Relaxed crystal structures

BaLa5Ga3 (P63/mcm), relaxed in r2SCAN:
{"group": "P6_3/mcm", "cell": {"a": 9.759, "c": 6.53}, "sites": [["Ba", "2b", 0, 0, 0], ["La", "4c", "1/3", "2/3", 0.25], ["La", "6g", 0.3422, 0, 0.25], ["Ga", "6g", 0.6665, 0, 0.25]]}

BaLa5Ga3 (P4bm), relaxed in r2SCAN:
{"group": "P4bm", "cell": {"a": 8.068, "c": 37.447}, "sites": [["La", "2a", 0, 0, 0], ["Ga", "4c", 0.3803, 0.8803, -0.0172], ["La", "4c", 0.1673, 0.6673, 0.0417], ["Ga", "2a", 0, 0, 0.0843], ["La", "4c", 0.3216, 0.8216, 0.1232], ["La", "2a", 0, 0, 0.192], ["Ga", "4c", 0.1154, 0.6154, 0.1804], ["La", "4c", 0.3285, 0.8285, 0.2398], ["Ga", "2a", 0, 0, 0.2793], ["La", "4c", 0.1791, 0.6791, 0.3203], ["La", "2a", 0, 0, 0.3898], ["Ga", "4c", 0.3844, 0.8844, 0.3769], ["La", "4c", 0.1712, 0.6712, 0.4358], ["Ga", "2a", 0, 0, 0.4762], ["La", "4c", 0.3218, 0.8218, 0.5167], ["La", "2a", 0, 0, 0.5849], ["Ga", "4c", 0.1159, 0.6159, 0.5741], ["La", "4c", 0.3313, 0.8313, 0.6336], ["Ga", "2a", 0, 0, 0.6713], ["Ba", "4c", 0.208, 0.708, 0.7268], ["Ba", "4c", 0.33, 0.83, 0.8344], ["La", "4c", 0.1729, 0.6729, 0.9284]]}

BaLa5Ga3 (Pnma), relaxed in r2SCAN:
{"group": "Pnma", "cell": {"a": 6.903, "b": 16.111, "c": 9.89}, "sites": [["Ba", "4c", 0, 0.25, 0.6934], ["La", "8d", 0.002, 0.5805, 0.6905], ["La", "4c", 0.1993, 0.25, 0.0833], ["La", "8d", 0.2103, 0.5833, 0.0821], ["Ga", "4c", 0.7265, 0.25, 0.1032], ["Ga", "8d", 0.7373, 0.5793, 0.0934]]}

BaLa5Ga3 (Amm2), relaxed in r2SCAN:
{"group": "Amm2", "cell": {"a": 4.816, "b": 14.819, "c": 8.103}, "sites": [["Ba", "2b", 0.5, 0, 0.585], ["La", "4e", 0.5, 0.298, 0.693], ["La", "2a", 0, 0, 0.2608], ["La", "4d", 0, 0.1343, 0.8608], ["Ga", "4d", 0, 0.3275, -0.0135], ["Ga", "2b", 0.5, 0, 0.011]]}

BaLa5Ga3 (I4/mmm), relaxed in r2SCAN:
{"group": "I4/mmm", "cell": {"a": 4.849, "c": 50.793}, "sites": [["La", "4c", 0, 0.5, 0], ["La", "8g", 0, 0.5, 0.1624], ["La", "4e", 0, 0, 0.4398], ["La", "4e", 0, 0, 0.1021], ["Ba", "4e", 0, 0, 0.2268], ["Ga", "4e", 0, 0, 0.0426], ["Ga", "4e", 0, 0, 0.3807], ["Ga", "4e", 0, 0, 0.2969]]}

BaLa5Ga3 (Pnma), relaxed in r2SCAN:
{"group": "Pnma", "cell": {"a": 8.505, "b": 5.005, "c": 27.62}, "sites": [["La", "4c", 0.0159, 0.25, 0.2231], ["Ba", "4c", 0.028, 0.25, 0.5587], ["La", "4c", 0.0292, 0.25, 0.8857], ["La", "4c", 0.1395, 0.25, 0.0297], ["La", "4c", 0.1418, 0.25, 0.3599], ["La", "4c", 0.1539, 0.25, 0.6985], ["Ga", "4c", 0.7846, 0.25, 0.0382], ["Ga", "4c", 0.7565, 0.25, 0.3647], ["Ga", "4c", 0.7788, 0.25, 0.6998]]}

BaLa5Ga3 (Pnma), relaxed in r2SCAN:
{"group": "Pnma", "cell": {"a": 16.779, "b": 4.976, "c": 14.37}, "sites": [["Ba", "4c", 0.2089, 0.25, 0.0811], ["La", "4c", 0.4305, 0.25, 0.955], ["La", "4c", 0.205, 0.25, 0.3774], ["La", "4c", -0.0197, 0.25, 0.9062], ["La", "4c", 0.1761, 0.25, 0.7701], ["La", "4c", 0.4858, 0.25, 0.2089], ["Ga", "4c", 0.3841, 0.75, 0.0728], ["Ga", "4c", 0.1373, 0.75, 0.2565], ["Ga", "4c", 0.1065, 0.75, 0.8978]]}

BaLa5Ga3 (Pnma), relaxed in r2SCAN:
{"group": "Pnma", "cell": {"a": 25.5, "b": 4.989, "c": 9.23}, "sites": [["Ba", "4c", 0.0096, 0.25, 0.6736], ["La", "4c", 0.3401, 0.25, 0.6688], ["La", "4c", 0.6753, 0.25, 0.6593], ["La", "4c", 0.0497, 0.25, 0.0883], ["La", "4c", 0.3775, 0.25, 0.0883], ["La", "4c", 0.7174, 0.25, 0.0835], ["Ga", "4c", 0.2558, 0.25, 0.1066], ["Ga", "4c", 0.5961, 0.25, 0.1094], ["Ga", "4c", 0.9193, 0.25, 0.0972]]}

BaLa5Ga3 (Pmc21), relaxed in r2SCAN:
{"group": "Pmc2_1", "cell": {"a": 5.033, "b": 27.51, "c": 8.495}, "sites": [["Ba", "2a", 0, 0.9721, 0.025], ["La", "2a", 0, 0.31, 0.0162], ["La", "2a", 0, 0.636, 0.0169], ["Ba", "2b", 0.5, 0.8546, 0.9739], ["La", "2b", 0.5, 0.201, 0.9728], ["La", "2b", 0.5, 0.527, 0.9728], ["La", "2a", 0, 0.7732, 0.1448], ["La", "2a", 0, 0.1178, 0.1422], ["La", "2a", 0, 0.4479, 0.1417], ["La", "2b", 0.5, 0.058, 0.8588], ["La", "2b", 0.5, 0.3889, 0.8474], ["La", "2b", 0.5, 0.7143, 0.8466], ["Ga", "2a", 0, 0.7769, 0.7607], ["Ga", "2a", 0, 0.1242, 0.7873], ["Ga", "2a", 0, 0.4497, 0.766], ["Ga", "2b", 0.5, 0.0482, 0.2179], ["Ga", "2b", 0.5, 0.3878, 0.2227], ["Ga", "2b", 0.5, 0.7136, 0.2222]]}

BaLa5Ga3 (P21/c), relaxed in r2SCAN:
{"group": "P2_1/n", "cell": {"a": 9.156, "b": 8.491, "c": 15.095, "beta": 90.33}, "sites": [["Ba", "4e", 0.665, 0.0243, 0.0871], ["La", "4e", 0.6632, 0.0212, 0.422], ["La", "4e", 0.675, 0.0237, 0.7398], ["La", "4e", 0.0872, 0.1411, 0.0811], ["La", "4e", 0.0846, 0.149, 0.4182], ["La", "4e", 0.0929, 0.1471, 0.7489], ["Ga", "4e", 0.0981, 0.7645, 0.0877], ["Ga", "4e", 0.1127, 0.7876, 0.4123], ["Ga", "4e", 0.0916, 0.7721, 0.7528]]}

BaLa5Ga3 (P1), relaxed in r2SCAN:
{"group": "P1", "cell": {"a": 8.051, "b": 8.07, "c": 37.511, "alpha": 90.31, "beta": 95.78, "gamma": 90.06}, "sites": [["Ba", "1a", 0, 0, 0], ["Ba", "1a", 0.0162, 0.4951, 0.0094], ["Ba", "1a", 0.285, 0.838, 0.1058], ["Ba", "1a", 0.3424, 0.3416, 0.1087], ["Ba", "1a", 0.5032, 0.6283, 0.998], ["Ba", "1a", 0.519, 0.1287, 0.0125], ["Ba", "1a", 0.7867, 0.7752, 0.1062], ["Ba", "1a", 0.8489, 0.2765, 0.1085], ["La", "1a", 0.0023, 0.8756, 0.3189], ["La", "1a", 0.0148, 0.2224, 0.3997], ["La", "1a", 0.0318, 0.4034, 0.7158], ["La", "1a", 0.051, 0.7377, 0.7973], ["La", "1a", 0.0957, 0.2506, 0.5172], ["La", "1a", 0.1085, 0.9018, 0.5988], ["La", "1a", 0.1211, 0.7467, 0.9107], ["La", "1a", 0.1292, 0.5513, 0.2475], ["La", "1a", 0.1836, 0.8815, 0.715], ["La", "1a", 0.2173, 0.233, 0.7966], ["La", "1a", 0.2213, 0.5521, 0.4439], ["La", "1a", 0.2619, 0.2487, 0.9122], ["La", "1a", 0.2939, 0.2232, 0.2022], ["La", "1a", 0.3092, 0.5566, 0.6428], ["La", "1a", 0.3239, 0.2461, 0.3192], ["La", "1a", 0.3887, 0.8986, 0.4008], ["La", "1a", 0.4109, 0.5686, 0.8398], ["La", "1a", 0.4189, 0.8758, 0.5165], ["La", "1a", 0.4431, 0.7444, 0.2022], ["La", "1a", 0.4794, 0.7241, 0.3183], ["La", "1a", 0.4811, 0.225, 0.5982], ["La", "1a", 0.5135, 0.25, 0.7152], ["La", "1a", 0.5415, 0.3753, 0.4002], ["La", "1a", 0.5545, 0.904, 0.7971], ["La", "1a", 0.569, 0.4037, 0.5174], ["La", "1a", 0.616, 0.8986, 0.9109], ["La", "1a", 0.632, 0.7523, 0.5989], ["La", "1a", 0.6428, 0.0677, 0.2746], ["La", "1a", 0.6643, 0.7327, 0.715], ["La", "1a", 0.7224, 0.4002, 0.797], ["La", "1a", 0.7389, 0.0726, 0.4732], ["La", "1a", 0.7592, 0.3936, 0.9117], ["La", "1a", 0.775, 0.3751, 0.2021], ["La", "1a", 0.8339, 0.0786, 0.6709], ["La", "1a", 0.848, 0.4016, 0.3192], ["La", "1a", 0.864, 0.7499, 0.4008], ["La", "1a", 0.9021, 0.0775, 0.8404], ["La", "1a", 0.9245, 0.8926, 0.2024], ["La", "1a", 0.9432, 0.7267, 0.5167], ["La", "1a", 0.9546, 0.3792, 0.5982], ["Ga", "1a", 0.0194, 0.1732, 0.2601], ["Ga", "1a", 0.0346, 0.4524, 0.8575], ["Ga", "1a", 0.0903, 0.5603, 0.1633], ["Ga", "1a", 0.1133, 0.9448, 0.4584], ["Ga", "1a", 0.1845, 0.5618, 0.3606], ["Ga", "1a", 0.2076, 0.1792, 0.6568], ["Ga", "1a", 0.2528, 0.9424, 0.2599], ["Ga", "1a", 0.2751, 0.5643, 0.5593], ["Ga", "1a", 0.2947, 0.9527, 0.8571], ["Ga", "1a", 0.3463, 0.1764, 0.4587], ["Ga", "1a", 0.3678, 0.5678, 0.7558], ["Ga", "1a", 0.4393, 0.9465, 0.6568], ["Ga", "1a", 0.5208, 0.4453, 0.2598], ["Ga", "1a", 0.5302, 0.1902, 0.857], ["Ga", "1a", 0.5887, 0.0595, 0.1607], ["Ga", "1a", 0.6124, 0.6806, 0.4587], ["Ga", "1a", 0.6816, 0.0615, 0.3581], ["Ga", "1a", 0.7027, 0.4532, 0.6566], ["Ga", "1a", 0.7517, 0.6794, 0.2599], ["Ga", "1a", 0.7761, 0.0646, 0.5565], ["Ga", "1a", 0.7969, 0.6896, 0.8574], ["Ga", "1a", 0.8453, 0.4498, 0.4586], ["Ga", "1a", 0.8669, 0.0682, 0.7552], ["Ga", "1a", 0.937, 0.6839, 0.657]]}

BaLa5Ga3 (P-1), relaxed in r2SCAN:
{"group": "P-1", "cell": {"a": 8.059, "b": 8.139, "c": 37.517, "alpha": 93.43, "beta": 96.35, "gamma": 89.36}, "sites": [["Ga", "2i", 0.7484, 0.7499, 0.9993], ["La", "2i", 0.934, 0.4481, 0.0411], ["La", "2i", 0.0834, 0.9203, 0.0401], ["La", "2i", 0.6101, 0.0742, 0.0402], ["La", "2i", 0.4577, 0.5975, 0.0409], ["Ga", "2i", 0.1835, 0.6569, 0.0984], ["Ga", "2i", 0.9185, 0.162, 0.0985], ["Ga", "2i", 0.4161, 0.8882, 0.0986], ["Ga", "2i", 0.6854, 0.3946, 0.0989], ["La", "2i", 0.806, 0.7915, 0.1132], ["La", "2i", 0.2993, 0.2604, 0.084], ["La", "2i", 1.017, 0.4547, 0.1557], ["La", "2i", 0.1678, 0.976, 0.1567], ["La", "2i", 0.6444, 0.1294, 0.157], ["La", "2i", 0.4935, 0.6031, 0.1564], ["Ga", "2i", 0.8528, 0.8025, 0.1973], ["Ga", "2i", 0.3507, 0.2994, 0.1978], ["La", "2i", 0.1904, 0.6463, 0.2375], ["La", "2i", 0.0362, 0.1312, 0.2372], ["La", "2i", 0.5531, 0.9724, 0.2361], ["La", "2i", 0.7102, 0.4944, 0.2372], ["Ga", "2i", 1.0228, 0.4446, 0.2962], ["Ga", "2i", 0.2872, 0.9415, 0.2959], ["Ga", "2i", 0.7887, 0.2229, 0.2973], ["Ga", "2i", 0.5139, 0.7048, 0.296], ["La", "2i", 0.8853, 0.85, 0.3026], ["La", "2i", 0.4085, 0.3067, 0.2813], ["La", "2i", 0.2514, 0.6578, 0.3512], ["La", "2i", 0.1242, 0.1695, 0.3539], ["La", "2i", 0.597, 0.0192, 0.3556], ["La", "2i", 0.7513, 0.5203, 0.3544], ["Ga", "2i", 0.9597, 0.8558, 0.3849], ["Ba", "2i", 0.3234, 0.9233, 0.4515], ["Ba", "2i", 0.8593, 0.169, 0.4434], ["Ba", "2i", 0.8464, 0.682, 0.457], ["Ba", "2i", 0.3768, 0.4198, 0.4448]]}

BaLa5Ga3 (P4), relaxed in r2SCAN:
{"group": "P4", "cell": {"a": 8.052, "c": 37.418}, "sites": [["La", "1a", 0, 0, 0.1602], ["La", "1b", 0.5, 0.5, 0.159], ["Ga", "4d", 0.3841, 0.885, 0.1453], ["La", "4d", 0.1696, 0.665, 0.2061], ["Ga", "1a", 0, 0, 0.2455], ["Ga", "1b", 0.5, 0.5, 0.2461], ["La", "4d", 0.3146, 0.8352, 0.2871], ["La", "1a", 0, 0, 0.3599], ["La", "1b", 0.5, 0.5, 0.3304], ["Ga", "4d", 0.1157, 0.6167, 0.3452], ["La", "4d", 0.3386, 0.8133, 0.4033], ["Ga", "1a", 0, 0, 0.4429], ["Ga", "1b", 0.5, 0.5, 0.4453], ["La", "4d", 0.1613, 0.6866, 0.4849], ["La", "1a", 0, 0, 0.5576], ["La", "1b", 0.5, 0.5, 0.5282], ["Ga", "4d", 0.3838, 0.8837, 0.5431], ["La", "4d", 0.1874, 0.6621, 0.6012], ["Ga", "1a", 0, 0, 0.6409], ["Ga", "1b", 0.5, 0.5, 0.6439], ["La", "4d", 0.3152, 0.8384, 0.6826], ["La", "1a", 0, 0, 0.7537], ["La", "1b", 0.5, 0.5, 0.7277], ["Ga", "4d", 0.1168, 0.6155, 0.7414], ["La", "4d", 0.3344, 0.8164, 0.7992], ["Ga", "1a", 0, 0, 0.8379], ["Ga", "1b", 0.5, 0.5, 0.8394], ["Ba", "4d", 0.2373, 0.7389, 0.8942], ["Ba", "1a", 0, 0, 0.0033], ["Ba", "1b", 0.5, 0.5, 0.0032], ["Ba", "2c", 0, 0.5, 0.9912], ["La", "4d", 0.182, 0.6837, 0.09]]}

BaLa5Ga3 (Pnma), no spin, relaxed in r2SCAN:
{"group": "Pnma", "cell": {"a": 8.44, "b": 5.006, "c": 27.526}, "sites": [["La", "4c", 0.0218, 0.25, 0.2241], ["Ba", "4c", 0.0226, 0.25, 0.5593], ["La", "4c", 0.0179, 0.25, 0.8873], ["La", "4c", 0.143, 0.25, 0.0293], ["La", "4c", 0.1453, 0.25, 0.3601], ["La", "4c", 0.1428, 0.25, 0.6994], ["Ga", "4c", 0.7853, 0.25, 0.0376], ["Ga", "4c", 0.7582, 0.25, 0.3636], ["Ga", "4c", 0.7634, 0.25, 0.6983]]}

BaLa5Ga3 (P21/m), relaxed in r2SCAN:
{"group": "P2_1/m", "cell": {"a": 9.707, "b": 5.276, "c": 22.898, "beta": 99.28}, "sites": [["Ba", "2e", 0.1667, 0.25, 0.0233], ["Ba", "2e", 0.8068, 0.25, 0.8397], ["La", "2e", 0.0059, 0.25, 0.2559], ["La", "2e", 0.1023, 0.25, 0.5644], ["La", "2e", 0.2021, 0.25, 0.8508], ["La", "2e", 0.3809, 0.25, 0.4183], ["La", "2e", 0.5073, 0.25, 0.7054], ["La", "2e", 0.5508, 0.25, 0.18], ["La", "2e", 0.6046, 0.25, 0.0421], ["La", "2e", 0.6942, 0.25, 0.5004], ["La", "2e", 0.7354, 0.25, 0.3415], ["La", "2e", 0.8717, 0.25, 0.659], ["Ga", "2e", 0.0589, 0.25, 0.4145], ["Ga", "2e", 0.1883, 0.25, 0.717], ["Ga", "2e", 0.3291, 0.25, 0.2719], ["Ga", "2e", 0.425, 0.25, 0.5673], ["Ga", "2e", 0.5252, 0.25, 0.9039], ["Ga", "2e", 0.9146, 0.25, 0.1059]]}
